Relaxed structures from a DFT study of the reaction Pb (adatom) + Si (top layer) → Pb (top layer) + Si (adatom) (incorporation of an adatom) on clean Si(001)-2×1, strained by +1.5% in its plane

They can include metastable forms and reference structures, such as a clean host or a free molecule. Learned potentials proposed many of the starting structures, and made any amorphous part.

A slab (H32PbSi112), relaxed in r2SCAN+rVV10 with the first 64 atoms held:
145
Lattice="15.6054 0 0 0 15.6054 0 0 0 25" pbc="T T F"
H 1.951 0.807 6
H 5.852 0.807 6
H 9.753 0.807 6
H 13.655 0.807 6
H 1.951 3.094 6
H 5.852 3.094 6
H 9.753 3.094 6
H 13.655 3.094 6
H 1.951 4.708 6
H 5.852 4.708 6
H 9.753 4.708 6
H 13.655 4.708 6
H 1.951 6.996 6
H 5.852 6.996 6
H 9.753 6.996 6
H 13.655 6.996 6
H 1.951 8.61 6
H 5.852 8.61 6
H 9.753 8.61 6
H 13.655 8.61 6
H 1.951 10.897 6
H 5.852 10.897 6
H 9.753 10.897 6
H 13.655 10.897 6
H 1.951 12.511 6
H 5.852 12.511 6
H 9.753 12.511 6
H 13.655 12.511 6
H 1.951 14.798 6
H 5.852 14.798 6
H 9.753 14.798 6
H 13.655 14.798 6
Si 1.951 1.951 6.955
Si 5.852 1.951 6.955
Si 9.753 1.951 6.955
Si 13.655 1.951 6.955
Si 1.951 5.852 6.955
Si 5.852 5.852 6.955
Si 9.753 5.852 6.955
Si 13.655 5.852 6.955
Si 1.951 9.753 6.955
Si 5.852 9.753 6.955
Si 9.753 9.753 6.955
Si 13.655 9.753 6.955
Si 1.951 13.655 6.955
Si 5.852 13.655 6.955
Si 9.753 13.655 6.955
Si 13.655 13.655 6.955
Si 0 1.951 8.3
Si 3.901 1.951 8.3
Si 7.803 1.951 8.3
Si 11.704 1.951 8.3
Si 0 5.852 8.3
Si 3.901 5.852 8.3
Si 7.803 5.852 8.3
Si 11.704 5.852 8.3
Si 0 9.753 8.3
Si 3.901 9.753 8.3
Si 7.803 9.753 8.3
Si 11.704 9.753 8.3
Si 0 13.655 8.3
Si 3.901 13.655 8.3
Si 7.803 13.655 8.3
Si 11.704 13.655 8.3
Si 3.911 0.002 9.648
Si 11.724 0.001 9.649
Si 15.548 0.002 9.643
Si 3.952 3.9 9.637
Si 7.795 3.904 9.648
Si 11.749 3.9 9.637
Si 15.595 3.898 9.641
Si 3.928 7.801 9.644
Si 7.741 7.803 9.643
Si 11.717 7.805 9.643
Si 15.555 7.803 9.634
Si 3.959 11.708 9.631
Si 11.755 11.701 9.646
Si 15.59 11.709 9.635
Si 7.739 15.603 9.631
Si 7.79 11.697 9.657
Si 1.915 0.017 10.899
Si 9.717 -0.001 10.872
Si 1.977 3.916 10.899
Si 9.786 3.929 10.917
Si 1.929 7.801 10.877
Si 9.723 7.803 10.889
Si 1.978 11.712 10.872
Si 9.787 11.673 10.92
Si 13.637 0.005 11.096
Si 5.873 3.879 11.062
Si 13.675 3.874 11.051
Si 5.829 7.794 11.097
Si 13.638 7.804 11.066
Si 5.864 11.705 11.081
Si 13.685 11.72 11.071
Si 5.827 15.597 11.077
Si 9.753 1.949 12.192
Si 1.966 1.97 12.218
Si 1.978 5.871 12.206
Si 9.732 5.893 12.24
Si 9.735 9.71 12.247
Si 1.982 9.754 12.165
Si 1.963 13.659 12.194
Si 9.75 13.655 12.193
Si 13.635 5.823 12.408
Si 13.663 9.766 12.446
Si 5.864 1.933 12.467
Si 13.669 1.959 12.495
Si 5.844 5.807 12.452
Si 5.825 9.766 12.478
Si 5.855 13.655 12.48
Si 13.662 13.658 12.489
Si 7.914 1.811 13.719
Si 11.596 2.048 13.714
Si 3.826 2.063 13.718
Si 3.801 5.773 13.701
Si 11.629 5.767 13.701
Si 0.057 5.893 13.654
Si 7.861 5.875 13.723
Si 7.859 9.714 13.734
Si 0.132 9.755 13.661
Si 3.749 9.838 13.712
Si 11.636 9.833 13.714
Si 3.797 13.562 13.718
Si 11.594 13.558 13.715
Si 0.124 13.778 13.722
Si 7.912 13.783 13.722
Si 0.129 1.905 13.75
Si 2.942 0.023 14.434
Si 8.789 3.858 14.383
Si 8.787 11.734 14.387
Si 10.708 0.001 14.45
Si 1.059 3.944 14.504
Si 1.053 11.756 14.459
Si 10.909 7.798 14.58
Si 0.639 7.797 14.898
Si 3.29 7.79 14.852
Si 0.709 0.027 15.113
Si 11.017 3.91 15.098
Si 3.273 11.704 15.139
Si 11.017 11.695 15.1
Si 3.313 3.925 15.173
Si 8.476 15.601 15.156
Pb 8.334 7.789 15.689
Si 1.996 6.727 16.406

A slab (H32PbSi112), relaxed in r2SCAN+rVV10 with the first 64 atoms held:
145
Lattice="15.6054 0 0 0 15.6054 0 0 0 25" pbc="T T F"
H 1.951 0.807 6
H 5.852 0.807 6
H 9.753 0.807 6
H 13.655 0.807 6
H 1.951 3.094 6
H 5.852 3.094 6
H 9.753 3.094 6
H 13.655 3.094 6
H 1.951 4.708 6
H 5.852 4.708 6
H 9.753 4.708 6
H 13.655 4.708 6
H 1.951 6.996 6
H 5.852 6.996 6
H 9.753 6.996 6
H 13.655 6.996 6
H 1.951 8.61 6
H 5.852 8.61 6
H 9.753 8.61 6
H 13.655 8.61 6
H 1.951 10.897 6
H 5.852 10.897 6
H 9.753 10.897 6
H 13.655 10.897 6
H 1.951 12.511 6
H 5.852 12.511 6
H 9.753 12.511 6
H 13.655 12.511 6
H 1.951 14.798 6
H 5.852 14.798 6
H 9.753 14.798 6
H 13.655 14.798 6
Si 1.951 1.951 6.955
Si 5.852 1.951 6.955
Si 9.753 1.951 6.955
Si 13.655 1.951 6.955
Si 1.951 5.852 6.955
Si 5.852 5.852 6.955
Si 9.753 5.852 6.955
Si 13.655 5.852 6.955
Si 1.951 9.753 6.955
Si 5.852 9.753 6.955
Si 9.753 9.753 6.955
Si 13.655 9.753 6.955
Si 1.951 13.655 6.955
Si 5.852 13.655 6.955
Si 9.753 13.655 6.955
Si 13.655 13.655 6.955
Si 0 1.951 8.3
Si 3.901 1.951 8.3
Si 7.803 1.951 8.3
Si 11.704 1.951 8.3
Si 0 5.852 8.3
Si 3.901 5.852 8.3
Si 7.803 5.852 8.3
Si 11.704 5.852 8.3
Si 0 9.753 8.3
Si 3.901 9.753 8.3
Si 7.803 9.753 8.3
Si 11.704 9.753 8.3
Si 0 13.655 8.3
Si 3.901 13.655 8.3
Si 7.803 13.655 8.3
Si 11.704 13.655 8.3
Si 3.909 0.003 9.64
Si 7.74 0 9.637
Si 15.538 0.001 9.638
Si 3.958 3.898 9.629
Si 7.792 3.907 9.65
Si 11.756 3.904 9.649
Si 15.588 3.897 9.642
Si 3.93 7.804 9.649
Si 7.75 7.805 9.649
Si 15.552 7.801 9.629
Si 3.952 11.704 9.621
Si 15.593 11.704 9.632
Si 11.722 15.604 9.643
Si 11.719 7.805 9.651
Si 7.797 11.699 9.657
Si 11.751 11.703 9.655
Si 1.911 0 10.878
Si 1.983 3.898 10.875
Si 9.781 3.934 10.915
Si 1.925 7.801 10.874
Si 9.727 7.818 10.908
Si 1.982 11.704 10.871
Si 9.781 11.689 10.943
Si 9.721 15.603 10.876
Si 5.857 11.695 11.048
Si 5.818 0.003 11.074
Si 5.868 3.899 11.068
Si 13.682 3.886 11.085
Si 5.838 7.807 11.104
Si 13.645 7.795 11.07
Si 13.693 11.7 11.066
Si 13.628 15.598 11.091
Si 9.778 1.949 12.178
Si 1.946 1.951 12.187
Si 1.958 5.85 12.179
Si 9.752 5.896 12.25
Si 1.962 9.753 12.178
Si 1.942 13.652 12.18
Si 9.775 13.674 12.215
Si 9.753 9.728 12.278
Si 13.691 9.748 12.444
Si 5.804 13.638 12.429
Si 13.64 1.94 12.497
Si 5.835 1.953 12.472
Si 5.85 5.83 12.472
Si 13.679 5.842 12.459
Si 5.856 9.786 12.478
Si 13.661 13.636 12.47
Si 0.109 1.844 13.716
Si 7.92 1.925 13.68
Si 11.553 2.029 13.719
Si 3.779 2.056 13.717
Si 3.789 5.742 13.705
Si 11.646 5.782 13.715
Si 0.127 5.947 13.702
Si 7.878 5.914 13.741
Si 0.13 9.647 13.697
Si 11.678 9.843 13.718
Si 3.792 9.864 13.704
Si 3.772 13.546 13.703
Si 11.607 13.593 13.706
Si 0.112 13.75 13.707
Si 7.84 13.736 13.666
Si 7.882 9.777 13.765
Si 0.999 3.894 14.438
Si 8.851 3.923 14.407
Si 2.918 7.803 14.424
Si 1.002 11.7 14.433
Si 8.848 11.787 14.438
Si 2.902 15.603 14.433
Si 10.934 7.827 14.579
Si 8.452 15.602 14.925
Si 11.089 15.597 14.869
Si 3.229 3.903 15.133
Si 11.066 3.913 15.118
Si 0.688 7.799 15.109
Si 3.23 11.703 15.128
Si 11.091 11.726 15.139
Si 0.675 15.597 15.122
Pb 8.37 7.833 15.695
Si 9.812 14.509 16.418
